Relaxed structures: Pnnm FeAs2(010) on I41/amd ScVO4(101)

4 cells of FeAs2(010) on 2 of ScVO4(101), with [001] along [1-1-1]; the film is strained by +4.7% and −1.6% in the plane and −0.4% along its normal. The learned potential PET-MAD placed the film on the substrate, for up to three pairs of terminations. DFT then relaxed up to 6 Å on each side of the interface, with the rest of the substrate held and the rest of the film rigid, and the same atoms of each slab alone.

The interface (64 As, 32 Fe, 64 O, 16 Sc and 16 V atoms), relaxed in r2SCAN+rVV10:
192
Lattice="5.6838 0 0 -2.3916 10.8804 0 0 0 56" pbc="T T F"
O -0.116 2.417 7.427
O 3.918 4.631 7.43
O 1.531 7.858 7.427
O -0.12 10.071 7.43
Sc 1.305 0.971 7.672
Sc 2.951 6.411 7.672
O 1.236 5.14 7.941
O 2.882 10.58 7.941
O 2.872 2.129 8.125
O -1.166 7.569 8.125
V 4.252 3.157 8.195
V 0.215 8.597 8.195
V 1.338 5.213 9.587
V 2.984 10.653 9.587
O 1.099 0.815 9.678
O 2.745 6.256 9.678
O 4.392 3.26 9.926
O 0.354 8.7 9.926
O 3.98 0.384 10.341
O 1.516 3.7 10.339
O -0.058 5.824 10.341
O 3.162 9.14 10.339
Sc 2.609 1.938 10.652
Sc -1.429 7.378 10.652
Sc -0.32 3.982 11.754
Sc 1.326 9.422 11.754
O 2.27 0.042 12.125
O 0.699 2.161 12.125
O 3.916 5.482 12.125
O 2.345 7.601 12.125
O 3.551 2.635 12.355
O -0.487 8.075 12.355
O 1.179 5.093 12.842
O 2.825 10.534 12.842
V 0.901 0.668 12.908
V 2.547 6.109 12.908
V 3.743 2.778 14.043
V -0.295 8.218 14.043
O -0.573 3.793 14.109
O 1.073 9.233 14.109
O 1.092 0.811 14.596
O 2.739 6.251 14.596
O 3.934 1.29 14.854
O 2.374 3.392 14.854
O -0.103 6.731 14.854
O -1.663 8.832 14.854
Sc 0.901 4.887 15.178
Sc 2.547 10.327 15.178
Sc 2.096 1.556 16.313
Sc 3.743 6.996 16.313
O 0.623 3.051 16.637
O -0.937 5.152 16.637
O 2.269 8.491 16.637
O 0.709 10.593 16.637
O 0.259 0.192 16.895
O 1.905 5.632 16.895
O 3.57 2.65 17.382
V -0.745 3.665 17.448
O -0.467 8.09 17.382
V 0.901 9.105 17.448
V 0.45 0.334 18.583
O 1.818 1.35 18.649
V 2.096 5.774 18.583
O 3.465 6.79 18.649
O -0.588 3.816 19.149
O 0.995 9.204 19.203
O 0.728 6.419 19.329
O 4.785 0.956 19.441
O 2.238 4.28 19.401
O -1.733 9.741 19.386
Sc -0.788 7.855 19.58
Sc 3.281 2.474 19.762
Sc 0.401 4.541 20.845
Sc 2.099 10.095 20.793
O 3.055 8.221 21.018
O 3.017 0.672 21.121
O 1.338 2.671 21.208
O -0.869 6.274 21.167
O 4.221 3.396 21.488
O 1.958 5.655 21.816
V 3.308 6.77 21.84
V 1.604 1.159 21.966
O -2.11 10.857 22.07
O 0.971 9.33 22.643
V 4.481 3.391 23.198
O 0.211 4.391 23.291
O 3.365 7.009 23.469
O 1.869 1.278 23.591
O 4.77 1.822 23.698
Sc 1.819 5.524 23.872
O 3.191 4.094 24.087
Sc 0.175 0.105 24.206
V 0.728 9.009 24.267
O 0.717 7.213 24.589
O -0.738 9.626 24.962
O 2.076 9.688 25.133
As 3.245 1.742 26.318
As 3.404 7.101 26.305
As 0.409 1.722 26.415
As 0.63 7.189 26.573
Fe -0.817 8.85 27.084
Fe 2.067 8.904 27.13
Fe 1.858 3.347 27.279
Fe 4.66 3.359 27.288
As 3.323 5.181 27.934
As -2.124 10.64 27.949
As 0.703 10.658 27.904
As 0.476 5.024 27.974
As 1.79 2.446 29.349
As 4.622 2.443 29.347
As -0.85 7.931 29.259
As 2.041 7.948 29.284
Fe 0.54 6.197 30.021
Fe 0.307 0.709 30.109
Fe 3.143 0.705 30.1
Fe 3.377 6.167 30.082
As -0.957 4.444 30.908
As 1.893 4.45 30.907
As -0.723 9.862 30.899
As 2.117 9.868 30.911
As 0.355 1.696 32.239
As 3.197 1.696 32.239
As 0.581 7.136 32.239
As 3.422 7.136 32.239
Fe 1.842 3.438 33.046
Fe 4.684 3.438 33.046
Fe -0.775 8.878 33.046
Fe 2.067 8.878 33.046
As 0.493 5.184 33.853
As 3.335 5.184 33.853
As -2.123 10.625 33.853
As 0.719 10.625 33.853
As 1.802 2.463 35.201
As 4.643 2.463 35.201
As -0.815 7.903 35.201
As 2.027 7.903 35.201
Fe 0.316 0.721 36.009
Fe 3.158 0.721 36.009
Fe 0.541 6.161 36.009
Fe 3.383 6.161 36.009
As -0.952 4.414 36.817
As 1.889 4.414 36.817
As -0.727 9.854 36.817
As 2.115 9.854 36.817
As 0.355 1.696 38.167
As 3.197 1.696 38.167
As 0.581 7.136 38.167
As 3.422 7.136 38.167
Fe 1.842 3.438 38.974
Fe 4.684 3.438 38.974
Fe -0.775 8.878 38.974
Fe 2.067 8.878 38.974
As 0.493 5.184 39.781
As 3.335 5.184 39.781
As -2.123 10.625 39.781
As 0.719 10.625 39.781
As 1.802 2.463 41.129
As 4.643 2.463 41.129
As -0.815 7.903 41.129
As 2.027 7.903 41.129
Fe 0.316 0.721 41.936
Fe 3.158 0.721 41.936
Fe 0.541 6.161 41.936
Fe 3.383 6.161 41.936
As -0.952 4.414 42.745
As 1.889 4.414 42.745
As -0.727 9.854 42.745
As 2.115 9.854 42.745
As 0.363 1.716 44.072
As 3.205 1.716 44.072
As 0.588 7.156 44.072
As 3.43 7.156 44.072
Fe 1.844 3.436 44.878
Fe 4.686 3.436 44.878
Fe -0.773 8.876 44.878
Fe 2.069 8.876 44.878
As 0.487 5.175 45.641
As 3.329 5.175 45.641
As -2.13 10.615 45.641
As 0.712 10.615 45.641
As 1.809 2.433 47.049
As 4.651 2.433 47.049
As -0.808 7.873 47.049
As 2.034 7.873 47.049
Fe 0.321 0.649 47.709
Fe 3.162 0.649 47.709
Fe 0.546 6.089 47.709
Fe 3.388 6.089 47.709
As -0.902 4.466 48.621
As 1.94 4.466 48.621
As -0.677 9.906 48.621
As 2.165 9.906 48.621

The strained slab of Pnnm FeAs2(010) alone (64 As and 32 Fe atoms), relaxed in r2SCAN+rVV10:
96
Lattice="5.6838 0 0 -2.3916 10.8804 0 0 0 35.84" pbc="T T F"
As 0.413 1.819 6.714
As 3.255 1.819 6.716
As 0.641 7.259 6.718
As 3.482 7.259 6.713
Fe 1.847 3.429 7.695
Fe 4.689 3.429 7.696
Fe -0.768 8.869 7.696
Fe 2.075 8.869 7.696
As 0.5 5.247 8.32
As 3.342 5.248 8.319
As -2.115 10.688 8.319
As 0.727 10.688 8.319
As 1.796 2.493 9.734
As 4.638 2.493 9.734
As -0.82 7.933 9.734
As 2.023 7.933 9.734
Fe 0.318 0.76 10.512
Fe 3.16 0.759 10.512
Fe 0.544 6.199 10.512
Fe 3.386 6.199 10.512
As -0.94 4.466 11.322
As 1.902 4.466 11.322
As -0.716 9.906 11.322
As 2.126 9.906 11.322
As 0.365 1.729 12.667
As 3.207 1.729 12.667
As 0.59 7.169 12.667
As 3.432 7.169 12.667
Fe 1.851 3.471 13.474
Fe 4.693 3.471 13.474
Fe -0.765 8.911 13.474
Fe 2.076 8.911 13.474
As 0.503 5.218 14.281
As 3.345 5.218 14.281
As -2.114 10.658 14.281
As 0.728 10.658 14.281
As 1.811 2.497 15.629
As 4.653 2.497 15.629
As -0.806 7.937 15.629
As 2.036 7.937 15.629
Fe 0.325 0.754 16.437
Fe 3.167 0.754 16.437
Fe 0.55 6.194 16.437
Fe 3.392 6.194 16.437
As -0.943 4.447 17.245
As 1.899 4.447 17.245
As -0.718 9.888 17.245
As 2.124 9.888 17.245
As 0.365 1.729 18.595
As 3.207 1.729 18.595
As 0.59 7.169 18.595
As 3.432 7.169 18.595
Fe 1.851 3.471 19.401
Fe 4.693 3.471 19.401
Fe -0.765 8.911 19.401
Fe 2.076 8.911 19.401
As 0.503 5.218 20.209
As 3.345 5.218 20.209
As -2.114 10.658 20.209
As 0.728 10.658 20.209
As 1.811 2.497 21.557
As 4.653 2.497 21.557
As -0.806 7.937 21.557
As 2.036 7.937 21.557
Fe 0.325 0.754 22.364
Fe 3.167 0.754 22.364
Fe 0.55 6.194 22.364
Fe 3.392 6.194 22.364
As -0.943 4.447 23.173
As 1.899 4.447 23.173
As -0.718 9.888 23.173
As 2.124 9.888 23.173
As 0.372 1.75 24.5
As 3.214 1.75 24.5
As 0.597 7.19 24.5
As 3.439 7.19 24.5
Fe 1.853 3.469 25.306
Fe 4.695 3.469 25.306
Fe -0.764 8.909 25.306
Fe 2.078 8.909 25.306
As 0.496 5.209 26.069
As 3.338 5.209 26.069
As -2.12 10.649 26.069
As 0.721 10.649 26.069
As 1.818 2.467 27.477
As 4.66 2.467 27.477
As -0.798 7.907 27.477
As 2.044 7.907 27.477
Fe 0.33 0.682 28.137
Fe 3.172 0.682 28.137
Fe 0.555 6.123 28.137
Fe 3.397 6.123 28.137
As -0.893 4.499 29.049
As 1.949 4.499 29.049
As -0.668 9.939 29.049
As 2.174 9.939 29.049
